Relaxed crystal structures

Y3Pt (Pnma), relaxed in PBEsol:
{"group": "Pnma", "cell": {"a": 6.983, "b": 9.478, "c": 6.432}, "sites": [["Y", "4c", 0.0262, 0.25, 0.13], ["Y", "8d", 0.1796, 0.061, 0.6792], ["Pt", "4c", 0.3886, 0.25, 0.9509]]}

Y5Pt3 (C2/c), relaxed in r2SCAN:
{"group": "C2/c", "cell": {"a": 14.74, "b": 8.235, "c": 6.383, "beta": 89.42}, "sites": [["Y", "4e", 0, 0.2578, 0.25], ["Y", "8f", 0.1194, 0.1184, 0.7036], ["Y", "8f", 0.1716, 0.4711, -0.0021], ["Pt", "4e", 0, 0.6055, 0.25], ["Pt", "8f", 0.1992, 0.2004, 0.2938]]}
